Relaxed surfaces of Ta5Se2 (I4/mmm)

Miller indices refer to the conventional cell with roughly a = 3.4 Å, c = 23.5 Å. A slab's termination, or an adsorbate's site, needn't be the most stable one. Unless it was free, the lattice is the bulk crystal's, which may come from another functional.

A (001) slab (2 Se and 5 Ta atoms), relaxed in r2SCAN+D4:
7
Lattice="3.3572 0 0 0 3.3572 0 0 0 23.8072" pbc="T T F"
Se 0 0 7.441
Ta 1.679 1.679 8.685
Ta 0 0 10.301
Ta 1.679 1.679 11.904
Ta 0 0 13.506
Ta 1.679 1.679 15.122
Se 0 0 16.367
